Relaxed surfaces of BaSrTi2O6 (P4mm)

Miller indices refer to the conventional cell with roughly a = 3.9 Å, c = 8.0 Å. A slab's termination, or an adsorbate's site, needn't be the most stable one. Unless it was free, the lattice is the bulk crystal's, which may come from another functional.

A (110) slab (4 Ba, 24 O, 4 Sr and 8 Ti atoms), relaxed in r2SCAN:
40
Lattice="5.5724 0 0 0 8.0169 0 0 0 26.9448" pbc="T T F"
O 1.541 2.085 8.214
O 4.025 5.866 8.215
Ba 2.777 7.991 9.065
Sr 2.796 3.984 9.315
O 0 7.964 9.288
Ti 0.252 2.039 9.394
O 5.563 3.967 9.379
Ti 5.317 5.958 9.39
O 3.962 1.987 10.469
O 1.606 5.928 10.469
O 1.237 2.02 10.907
O 4.336 5.919 10.908
Ti 2.906 2.089 12.034
O 2.798 3.946 12.039
Ti 2.667 6.046 12.027
O 2.778 7.93 12.043
Sr 0.014 4.015 12.142
Ba 5.559 8.009 12.103
O 4.27 2.027 13.319
O 1.313 5.898 13.316
O 1.483 2.027 13.626
O 4.099 5.898 13.628
Sr 2.8 4.015 14.803
Ba 2.773 8.009 14.842
Ti 0.12 2.089 14.911
O 0.012 3.946 14.906
Ti 5.453 6.046 14.918
O 5.564 7.93 14.902
O 4.023 2.02 16.038
O 1.55 5.919 16.037
O 1.176 1.987 16.476
O 4.392 5.928 16.476
Ti 3.038 2.039 17.551
Sr 0.01 3.984 17.63
O 2.777 3.967 17.566
Ti 2.53 5.958 17.555
O 2.786 7.964 17.656
Ba 5.563 7.991 17.88
O 4.327 2.085 18.731
O 1.238 5.866 18.73

A (110) slab (4 Ba, 24 O, 4 Sr and 8 Ti atoms), relaxed in r2SCAN with the first 20 atoms held:
40
Lattice="5.5724 0 0 0 8.0169 0 0 0 25.5517" pbc="T T F"
Ba 2.786 0.011 10.686
Ti 0 2.117 10.686
O 0 3.939 10.686
Sr 2.786 4.041 10.686
Ti 0 6.03 10.686
O 0 7.899 10.686
O 1.393 2.008 12.079
O 4.179 2.008 12.079
O 1.393 5.88 12.079
O 4.179 5.88 12.079
Ba 0 0.011 13.472
Ti 2.786 2.117 13.472
O 2.786 3.939 13.472
Sr 0 4.041 13.472
Ti 2.786 6.03 13.472
O 2.786 7.899 13.472
O 1.393 2.008 14.866
O 4.179 2.008 14.866
O 1.393 5.88 14.866
O 4.179 5.88 14.866
O 2.786 3.972 7.639
O 2.786 7.897 7.639
Ti 2.786 2.132 7.934
Ba 0 8.008 7.862
Ti 2.786 6.028 7.951
Sr 0 4.001 8.067
O 1.33 2.024 9.051
O 4.242 2.024 9.051
O 1.341 5.892 9.074
O 4.232 5.892 9.074
O 0 3.95 16.086
O 0 7.96 16.215
Ti 0 1.976 16.43
Ti 0 5.969 16.424
Sr 2.786 3.965 16.693
Ba 2.786 7.972 17.01
O 1.376 2.086 17.568
O 4.197 2.086 17.568
O 1.373 5.83 17.564
O 4.199 5.83 17.564

A (100) slab (3 Ba, 18 O, 3 Sr and 6 Ti atoms), relaxed in r2SCAN with the first 10 atoms held:
30
Lattice="3.9403 0 0 0 8.0169 0 0 0 25.6507" pbc="T T F"
Ba 0 0.011 11.84
O 1.97 2.008 11.84
Sr 0 4.041 11.84
O 1.97 5.88 11.84
O 0 2.008 13.81
Ti 1.97 2.117 13.81
O 1.97 3.939 13.81
O 0 5.88 13.81
Ti 1.97 6.03 13.81
O 1.97 7.899 13.81
Ba 0 0.018 7.934
O 1.97 2.042 7.908
O 1.97 5.851 7.914
Sr 0 4.016 8.14
O 0 1.997 9.832
Ti 1.97 2.074 9.814
O 0 5.921 9.842
Ti 1.97 6.014 9.805
O 1.97 7.94 9.786
O 1.97 3.95 9.874
O 1.97 1.999 15.802
O 1.97 5.885 15.8
Sr 0 4.035 15.928
Ba 0 8.016 15.875
Ti 1.97 2.106 17.653
O 1.97 3.883 17.741
O 0 5.866 17.747
Ti 1.97 6.051 17.656
O 0 1.944 17.768
O 1.97 7.844 17.763

A (101) slab (6 Ba, 36 O, 6 Sr and 12 Ti atoms), relaxed in r2SCAN with the first 24 atoms held:
60
Lattice="7.8806 0 0 0 8.9329 0 0 0 26.444" pbc="T T F"
O 1.97 0.928 11.436
O 5.91 0.928 11.436
Ba 0 5.466 11.471
Ba 3.94 5.466 11.471
O 0 2.67 12.292
O 3.94 2.67 12.292
Ti 1.97 2.804 12.358
Ti 5.91 2.804 12.358
O 1.97 7.259 12.352
O 5.91 7.259 12.352
Sr 0 0.15 13.249
Sr 3.94 0.15 13.249
O 1.97 4.482 13.183
O 5.91 4.482 13.183
O 1.97 1.801 14.06
O 5.91 1.801 14.06
O 0 6.39 14.121
O 3.94 6.39 14.121
Ti 1.97 6.488 14.169
Ti 5.91 6.488 14.169
Ba 0 3.728 15.008
Ba 3.94 3.728 15.008
O 1.97 8.123 14.973
O 5.91 8.123 14.973
O 6.59 5.016 7.43
Ba 7.719 7.338 7.86
O 0.988 3.484 8.094
O 3.918 4.108 8.533
Ti 5.67 4.722 8.824
O 1.856 0.176 8.871
O 6.018 0.205 8.887
Ti 2.12 4.443 8.92
O 1.722 6.192 9.419
Sr 3.965 1.651 9.673
Sr 0.042 1.808 9.722
O 5.876 6.322 9.677
O 6.051 3.546 10.347
Ti 1.961 8.248 10.417
Ti 5.883 8.249 10.467
O 2.009 3.59 10.579
O 3.914 8.138 10.581
O 7.868 8.07 10.573
O 7.867 0.954 15.848
Ti 1.899 0.96 15.928
O 3.942 1.033 15.858
O 5.946 5.501 15.92
Ti 5.86 0.996 16.017
O 2.137 5.572 16.236
O 1.932 2.773 16.777
Sr 3.984 7.311 16.76
Sr 0.006 7.519 16.844
O 5.693 2.864 17.009
O 5.814 0.008 17.513
O 2.077 8.918 17.492
Ti 6.058 4.651 17.554
Ti 1.716 4.378 17.674
O 7.845 4.973 17.982
O 4.94 5.605 18.401
Ba 3.744 1.733 18.584
O 2.657 4.042 19.051

A (201) slab (12 Ba, 72 O, 12 Sr and 24 Ti atoms), relaxed in r2SCAN with the first 44 atoms held:
120
Lattice="7.8806 0 0 0 16.511 0 0 0 27.31" pbc="T T F"
O 1.97 6.26 11.726
O 5.91 6.26 11.726
Ba 0 14.641 11.757
Ba 3.94 14.641 11.757
O 1.97 0.069 12.234
O 5.91 0.069 12.234
O 0 8.325 12.234
O 3.94 8.325 12.234
Ti 1.97 8.431 12.26
Ti 5.91 8.431 12.26
Sr 0 2.043 12.719
Sr 3.94 2.043 12.719
O 1.97 10.2 12.695
O 5.91 10.2 12.695
O 1.97 3.829 13.158
O 5.91 3.829 13.158
O 0 12.085 13.158
O 3.94 12.085 13.158
Ti 1.97 12.23 13.193
Ti 5.91 12.23 13.193
O 1.97 14.046 13.64
O 5.91 14.046 13.64
Ba 0 5.915 13.67
Ba 3.94 5.915 13.67
O 1.97 7.854 14.147
O 5.91 7.854 14.147
O 0 16.11 14.147
O 3.94 16.11 14.147
Ti 1.97 16.216 14.173
Ti 5.91 16.216 14.173
O 1.97 1.475 14.608
O 5.91 1.475 14.608
Sr 0 9.828 14.632
Sr 3.94 9.828 14.632
O 0 3.359 15.071
O 3.94 3.359 15.071
Ti 1.97 3.505 15.107
Ti 5.91 3.505 15.107
O 1.97 11.614 15.071
O 5.91 11.614 15.071
O 1.97 5.32 15.553
O 5.91 5.32 15.553
Ba 0 13.7 15.584
Ba 3.94 13.7 15.584
O 1.985 7.598 7.927
Ba 0.005 15.759 7.995
O 4.143 9.223 8.251
O 7.767 9.246 8.281
O 1.815 1.175 8.472
O 6.058 1.178 8.463
Ti 1.841 9.23 8.451
Ti 5.891 9.553 8.616
O 1.933 11.275 8.831
Sr 3.924 2.845 9.061
Sr 0.003 2.892 9.13
O 5.882 11.247 9.064
O 7.76 13.212 9.094
O 5.898 4.749 9.333
O 1.981 4.656 9.361
Ti 2.079 13.051 9.436
O 3.925 13.085 9.381
Ti 5.947 13.202 9.515
Ba 0.049 6.705 9.712
Ba 3.862 6.745 9.668
O 1.889 14.981 9.67
O 5.899 15.041 9.721
Ti 2.004 0.588 10.182
Ti 5.879 0.635 10.188
O 7.867 0.469 10.335
O 3.929 0.599 10.317
O 5.922 8.759 10.275
O 1.953 8.899 10.284
Sr 3.875 10.744 10.746
O 5.916 2.415 10.828
Sr 0.049 10.773 10.767
O 1.945 2.387 10.855
O 3.94 4.281 11.243
O 7.875 4.314 11.247
Ti 1.974 4.393 11.193
Ti 5.896 4.447 11.176
O 1.921 12.578 11.221
O 5.974 12.667 11.267
O 0.01 7.401 16.079
Ti 1.964 7.442 16.13
O 3.94 7.388 16.072
Ti 5.927 7.499 16.11
O 2.016 15.586 16.109
O 5.851 15.681 16.153
Sr 3.956 1.099 16.449
Sr 7.806 1.092 16.549
O 1.981 9.289 16.499
O 5.916 9.308 16.454
O 2.012 2.852 17.047
O 0.019 11.14 16.984
O 3.933 11.251 16.971
O 5.893 2.823 17.062
Ti 1.967 11.214 17.127
Ti 5.985 11.319 17.13
O 2.038 13.203 17.628
O 5.915 13.166 17.598
Ba 4.005 5.115 17.651
Ba 7.825 5.064 17.688
Ti 1.868 15.09 17.846
O 5.919 7.051 17.937
Ti 5.855 15.287 17.938
O 1.974 6.956 17.954
O 0.053 15.132 17.997
Sr 3.972 8.897 18.182
Sr 7.859 8.969 18.269
O 4.03 14.972 18.273
O 2.081 0.418 18.41
O 5.96 0.49 18.54
Ti 1.998 2.16 18.74
O 2.119 10.572 18.828
O 5.783 10.573 18.808
Ti 5.777 2.55 18.891
O 0.277 2.52 19.106
O 3.856 2.555 19.093
Ba 3.989 12.484 19.347
O 5.987 4.173 19.407
